Relaxed structures from a DFT study of Ti on Si's site at the extrinsic stacking fault on (111) in SiC (F-43m)

They can include metastable forms and reference structures, such as a clean host or a free molecule. Learned potentials proposed many of the starting structures, and made any amorphous part.

A guest at one site (C120Si119Ti), relaxed in r2SCAN:
240
Lattice="9.2414 -5.3355 0 0 10.671 0 0 0 25.1666" pbc="T T T"
C 3.081 -0.106 1.84
C 1.449 2.721 1.84
C 4.712 2.721 1.84
C 7.687 -2.665 1.878
C 0 0 1.878
C 6.161 0 1.878
C 9.232 0.011 1.878
C 7.716 2.671 1.878
C 3.081 5.336 1.878
C 6.171 5.347 1.878
C 1.536 7.989 1.878
C 4.626 7.989 1.878
Si 6.161 -3.557 2.508
Si 9.222 -3.555 2.506
Si 4.63 -0.907 2.506
Si 7.7 -0.888 2.507
Ti 3.081 1.778 2.509
Si 6.181 1.78 2.506
Si 7.703 4.447 2.507
Si 1.529 4.463 2.506
Si 4.632 4.463 2.506
Si 0 7.114 2.508
Si 3.081 7.113 2.507
Si 1.532 9.764 2.506
C 6.161 -3.557 4.397
C 9.239 -3.558 4.397
C 4.622 -0.891 4.397
C 7.702 -0.889 4.396
C 6.163 1.778 4.397
C 1.54 4.449 4.397
C 4.621 4.449 4.397
C 7.701 4.446 4.396
C 0 7.114 4.397
C 3.081 7.115 4.396
C 1.539 9.781 4.397
C 3.081 1.779 4.512
Si 3.081 -1.778 5.025
Si 6.163 -1.78 5.026
Si 1.53 0.884 5.044
Si 4.631 0.884 5.044
Si 7.703 0.889 5.026
Si 0 3.557 5.025
Si 3.081 3.569 5.044
Si 6.161 3.557 5.025
Si 9.24 3.556 5.026
Si 1.54 6.227 5.026
Si 4.621 6.227 5.026
Si 7.699 6.224 5.026
C 3.081 -1.777 6.913
C 6.163 -1.779 6.914
C 1.531 0.884 6.929
C 4.63 0.884 6.929
C 7.703 0.888 6.914
C 0.001 3.557 6.913
C 3.081 3.568 6.929
C 6.16 3.557 6.913
C 9.24 3.557 6.914
C 1.541 6.227 6.914
C 4.62 6.227 6.914
C 7.7 6.224 6.914
Si 4.621 -2.666 7.541
Si 7.702 -2.669 7.541
Si 3.081 -0.001 7.545
Si 6.166 -0.003 7.548
Si 1.54 2.668 7.545
Si 4.621 2.668 7.545
Si 7.7 2.667 7.541
Si 0.002 5.336 7.541
Si 3.081 5.342 7.548
Si 6.16 5.336 7.541
Si 9.236 5.333 7.548
Si 1.54 8.005 7.541
C 4.621 -2.667 9.428
C 7.702 -2.668 9.428
C 3.081 0 9.431
C 6.164 -0.002 9.433
C 1.54 2.668 9.431
C 4.621 2.668 9.431
C 7.701 2.667 9.428
C 0.001 5.335 9.428
C 3.081 5.339 9.433
C 6.16 5.335 9.428
C 9.238 5.334 9.433
C 1.54 8.004 9.428
Si 6.161 -3.557 10.059
Si 1.539 -0.889 10.061
Si 4.622 -0.889 10.061
Si 7.703 -0.89 10.062
Si 0 1.778 10.061
Si 3.081 1.779 10.061
Si 6.162 1.778 10.061
Si 1.541 4.447 10.061
Si 4.62 4.447 10.061
Si 7.699 4.445 10.062
Si 0 7.114 10.059
Si 3.081 7.117 10.062
C 6.161 -3.557 11.952
C 1.54 -0.889 11.953
C 4.621 -0.889 11.953
C 7.702 -0.89 11.953
C 0 1.779 11.953
C 3.081 1.779 11.953
C 6.161 1.779 11.953
C 1.541 4.447 11.953
C 4.621 4.447 11.953
C 7.7 4.446 11.953
C 0 7.114 11.952
C 3.081 7.115 11.953
Si 4.621 -2.667 12.577
Si 7.701 -2.668 12.577
Si 0 0 12.577
Si 3.081 0 12.577
Si 6.162 0 12.577
Si 1.54 2.668 12.577
Si 4.621 2.668 12.577
Si 7.701 2.668 12.577
Si 0 5.336 12.577
Si 3.081 5.336 12.577
Si 6.161 5.336 12.577
Si 1.54 8.004 12.577
C 4.621 -2.668 14.463
C 7.701 -2.668 14.463
C 0 0 14.463
C 3.081 0 14.462
C 6.161 0 14.463
C 1.54 2.668 14.462
C 4.621 2.668 14.462
C 7.702 2.668 14.463
C 0 5.336 14.463
C 3.081 5.336 14.463
C 6.161 5.336 14.463
C 1.54 8.003 14.463
Si 7.701 -4.446 15.094
Si 3.081 -1.778 15.094
Si 6.161 -1.778 15.094
Si 1.541 0.889 15.094
Si 4.621 0.889 15.094
Si 7.701 0.889 15.094
Si 0 3.557 15.094
Si 3.081 3.557 15.094
Si 6.161 3.557 15.094
Si 1.54 6.225 15.094
Si 4.621 6.225 15.094
Si 0 8.893 15.094
C 7.702 -4.446 16.986
C 3.081 -1.778 16.986
C 6.161 -1.778 16.986
C 1.541 0.889 16.986
C 4.621 0.889 16.986
C 7.701 0.889 16.986
C 0 3.557 16.986
C 3.081 3.557 16.986
C 6.161 3.557 16.986
C 1.541 6.225 16.986
C 4.621 6.225 16.986
C 0 8.893 16.986
Si 4.621 -2.668 17.611
Si 7.701 -2.668 17.611
Si 0.001 0 17.61
Si 3.081 0 17.611
Si 6.161 0 17.61
Si 1.541 2.668 17.611
Si 4.621 2.668 17.611
Si 7.702 2.668 17.611
Si 0 5.336 17.611
Si 3.081 5.335 17.61
Si 6.161 5.336 17.611
Si 1.541 8.003 17.611
C 4.621 -2.668 19.497
C 7.701 -2.667 19.497
C 0.001 0.001 19.495
C 3.081 0 19.497
C 6.16 0.001 19.495
C 1.541 2.668 19.497
C 4.621 2.668 19.497
C 7.702 2.668 19.497
C 0 5.336 19.497
C 3.081 5.335 19.495
C 6.162 5.336 19.497
C 1.541 8.003 19.497
Si 6.161 -3.557 20.125
Si 1.541 -0.889 20.123
Si 4.621 -0.889 20.123
Si 7.7 -0.888 20.123
Si 0 1.779 20.123
Si 3.081 1.779 20.124
Si 6.161 1.779 20.123
Si 1.541 4.446 20.123
Si 4.621 4.446 20.123
Si 7.703 4.447 20.123
Si 0 7.114 20.125
Si 3.081 7.112 20.123
C 6.161 -3.557 22.013
C 1.541 -0.89 22.01
C 4.62 -0.89 22.01
C 7.698 -0.887 22.008
C 0 1.779 22.01
C 3.081 1.779 22.011
C 6.162 1.779 22.01
C 1.54 4.446 22.01
C 4.622 4.446 22.01
C 7.705 4.448 22.008
C 0 7.114 22.013
C 3.081 7.11 22.008
Si 7.703 -4.445 22.639
Si 6.16 -1.778 22.639
Si 9.237 -1.776 22.632
Si 1.54 0.889 22.636
Si 4.622 0.889 22.636
Si 7.7 0.89 22.639
Si 3.081 3.558 22.636
Si 6.166 3.56 22.632
Si 1.54 6.223 22.639
Si 4.621 6.223 22.639
Si 0.002 8.893 22.639
Si 3.081 8.887 22.632
C 7.703 -4.444 24.528
C 6.159 -1.778 24.528
C 9.232 -1.773 24.513
C 1.54 0.889 24.525
C 4.621 0.889 24.525
C 7.699 0.891 24.528
C 3.081 3.557 24.525
C 6.171 3.563 24.513
C 1.54 6.222 24.528
C 4.622 6.222 24.528
C 0.003 8.893 24.528
C 3.081 8.881 24.513
Si 3.081 -0.014 25.138
Si 1.529 2.675 25.138
Si 4.633 2.675 25.138
Si 7.698 -2.666 25.155
Si 0.001 0.001 25.156
Si 6.16 0.001 25.156
Si 9.238 0.002 25.155
Si 7.704 2.67 25.155
Si 3.081 5.335 25.156
Si 6.164 5.337 25.155
Si 1.541 8 25.155
Si 4.621 8 25.155

A guest at one site (C120Si119Ti), relaxed in r2SCAN:
240
Lattice="9.2414 -5.3355 0 0 10.671 0 0 0 25.1666" pbc="T T T"
C 4.621 -2.668 1.881
C 7.701 -2.665 1.882
C 3.083 0 1.882
C 6.161 0 1.882
C 1.541 2.67 1.882
C 4.62 2.668 1.881
C 7.7 2.667 1.882
C 0 5.336 1.881
C 3.081 5.336 1.882
C 6.159 5.335 1.882
C 1.542 8.002 1.882
C 0 0 1.997
Si 6.161 -3.557 2.509
Si 1.55 -0.895 2.529
Si 4.623 -0.89 2.511
Si 7.701 -0.887 2.511
Si 0 1.79 2.529
Si 3.08 1.779 2.509
Si 6.159 1.778 2.511
Si 1.541 4.449 2.511
Si 4.619 4.446 2.511
Si 7.692 4.441 2.529
Si 0 7.114 2.509
Si 3.083 7.113 2.511
C 6.162 -3.557 4.398
C 1.55 -0.894 4.414
C 4.622 -0.89 4.399
C 7.702 -0.887 4.399
C 0 1.79 4.414
C 3.08 1.778 4.398
C 6.159 1.778 4.399
C 1.54 4.448 4.399
C 4.619 4.445 4.399
C 7.692 4.441 4.414
C 0 7.115 4.398
C 3.083 7.114 4.399
Si 7.701 -4.446 5.03
Si 3.086 -1.781 5.033
Si 6.163 -1.778 5.026
Si 1.541 0.89 5.03
Si 4.62 0.888 5.026
Si 7.701 0.891 5.026
Si 0 3.564 5.033
Si 3.079 3.557 5.026
Si 6.156 3.554 5.033
Si 1.541 6.226 5.026
Si 4.622 6.224 5.026
Si 0 8.892 5.03
C 7.701 -4.446 6.916
C 3.084 -1.78 6.919
C 6.162 -1.779 6.913
C 1.541 0.89 6.916
C 4.62 0.889 6.913
C 7.701 0.89 6.913
C 0 3.561 6.919
C 3.08 3.557 6.913
C 6.158 3.555 6.919
C 1.541 6.226 6.913
C 4.622 6.224 6.913
C 0 8.892 6.916
Si 4.623 -2.669 7.542
Si 7.702 -2.667 7.542
Si 0 0 7.541
Si 3.081 0 7.542
Si 6.161 0 7.539
Si 1.54 2.669 7.542
Si 4.619 2.667 7.542
Si 7.7 2.668 7.542
Si 0 5.338 7.542
Si 3.081 5.336 7.539
Si 6.161 5.335 7.542
Si 1.541 8.004 7.542
C 4.622 -2.668 9.428
C 7.701 -2.667 9.428
C 0 0 9.428
C 3.081 0 9.428
C 6.161 0 9.426
C 1.54 2.668 9.428
C 4.62 2.667 9.428
C 7.701 2.668 9.428
C 0 5.337 9.428
C 3.081 5.336 9.426
C 6.161 5.336 9.428
C 1.541 8.003 9.428
Si 6.161 -3.557 10.059
Si 1.54 -0.889 10.059
Si 4.621 -0.889 10.058
Si 7.701 -0.889 10.058
Si 0 1.779 10.059
Si 3.08 1.779 10.059
Si 6.161 1.779 10.058
Si 1.54 4.447 10.058
Si 4.62 4.446 10.058
Si 7.701 4.446 10.059
Si 0 7.115 10.059
Si 3.081 7.114 10.058
C 6.161 -3.557 11.951
C 1.54 -0.889 11.951
C 4.621 -0.889 11.95
C 7.701 -0.889 11.95
C 0 1.779 11.951
C 3.08 1.779 11.951
C 6.161 1.779 11.95
C 1.54 4.447 11.95
C 4.621 4.446 11.95
C 7.701 4.446 11.951
C 0 7.114 11.951
C 3.081 7.114 11.95
Si 4.621 -2.668 12.575
Si 7.701 -2.668 12.575
Si 0 0 12.575
Si 3.081 0 12.575
Si 6.161 0 12.575
Si 1.54 2.668 12.575
Si 4.621 2.668 12.575
Si 7.701 2.668 12.575
Si 0 5.336 12.575
Si 3.08 5.336 12.575
Si 6.161 5.336 12.575
Si 1.54 8.003 12.575
C 4.621 -2.668 14.46
C 7.701 -2.668 14.46
C 0 0 14.46
C 3.081 0 14.46
C 6.161 0 14.46
C 1.54 2.668 14.46
C 4.621 2.668 14.46
C 7.701 2.668 14.46
C 0 5.336 14.46
C 3.081 5.336 14.46
C 6.161 5.336 14.46
C 1.54 8.003 14.46
Si 7.701 -4.446 15.092
Si 3.08 -1.778 15.091
Si 6.161 -1.778 15.092
Si 1.54 0.889 15.092
Si 4.621 0.889 15.092
Si 7.701 0.889 15.092
Si 0 3.557 15.091
Si 3.081 3.557 15.092
Si 6.161 3.557 15.091
Si 1.54 6.225 15.092
Si 4.621 6.225 15.092
Si 0 8.893 15.092
C 7.701 -4.446 16.984
C 3.08 -1.778 16.982
C 6.161 -1.778 16.984
C 1.54 0.889 16.984
C 4.621 0.89 16.984
C 7.701 0.889 16.984
C 0 3.556 16.982
C 3.081 3.557 16.984
C 6.162 3.558 16.982
C 1.54 6.224 16.984
C 4.62 6.225 16.984
C 0 8.893 16.984
Si 4.619 -2.667 17.607
Si 7.701 -2.667 17.608
Si 0 0 17.609
Si 3.081 0 17.608
Si 6.161 0 17.61
Si 1.54 2.668 17.608
Si 4.622 2.669 17.608
Si 7.701 2.668 17.608
Si 0 5.334 17.608
Si 3.08 5.336 17.61
Si 6.161 5.336 17.608
Si 1.54 8.003 17.608
C 4.617 -2.665 19.492
C 7.7 -2.668 19.494
C 0 0 19.496
C 3.081 0.001 19.494
C 6.161 0 19.497
C 1.541 2.668 19.494
C 4.624 2.67 19.493
C 7.702 2.667 19.494
C 0 5.331 19.493
C 3.081 5.336 19.497
C 6.161 5.337 19.494
C 1.54 8.003 19.494
Si 6.156 -3.554 20.116
Si 1.541 -0.889 20.121
Si 4.62 -0.888 20.124
Si 7.701 -0.89 20.124
Si 0 1.779 20.121
Si 3.085 1.781 20.116
Si 6.162 1.779 20.124
Si 1.54 4.445 20.124
Si 4.622 4.447 20.124
Si 7.701 4.446 20.121
Si 0 7.109 20.116
Si 3.079 7.115 20.124
C 6.151 -3.551 21.997
C 1.541 -0.889 22.01
C 4.619 -0.887 22.012
C 7.701 -0.892 22.012
C 0 1.779 22.01
C 3.09 1.784 21.998
C 6.164 1.78 22.012
C 1.541 4.444 22.012
C 4.623 4.448 22.012
C 7.701 4.446 22.01
C 0 7.103 21.997
C 3.078 7.115 22.012
Si 7.689 -4.439 22.623
Si 3.08 -1.778 22.641
Si 6.158 -1.777 22.64
Si 1.552 0.896 22.623
Si 4.624 0.892 22.64
Si 7.702 0.886 22.64
Si 0 3.556 22.641
Si 3.084 3.559 22.64
Si 6.162 3.558 22.641
Si 1.54 6.221 22.64
Si 4.618 6.227 22.64
Si 0 8.879 22.623
C 7.61 -4.393 24.491
C 3.081 -1.778 24.53
C 6.151 -1.767 24.53
C 1.632 0.942 24.491
C 4.635 0.892 24.53
C 7.696 0.876 24.53
C 0 3.557 24.53
C 3.09 3.568 24.53
C 6.161 3.557 24.53
C 1.545 6.211 24.53
C 4.606 6.228 24.53
C 0 8.787 24.491
Si 4.62 -2.667 25.158
Si 7.69 -2.651 25.158
Ti 0 0 25.16
Si 3.101 0.002 25.158
Si 6.161 0 25.159
Si 7.693 2.65 25.158
Si 1.552 2.685 25.158
Si 4.622 2.669 25.158
Si 0 5.334 25.158
Si 3.081 5.336 25.159
Si 6.141 5.337 25.158
Si 1.549 7.985 25.158
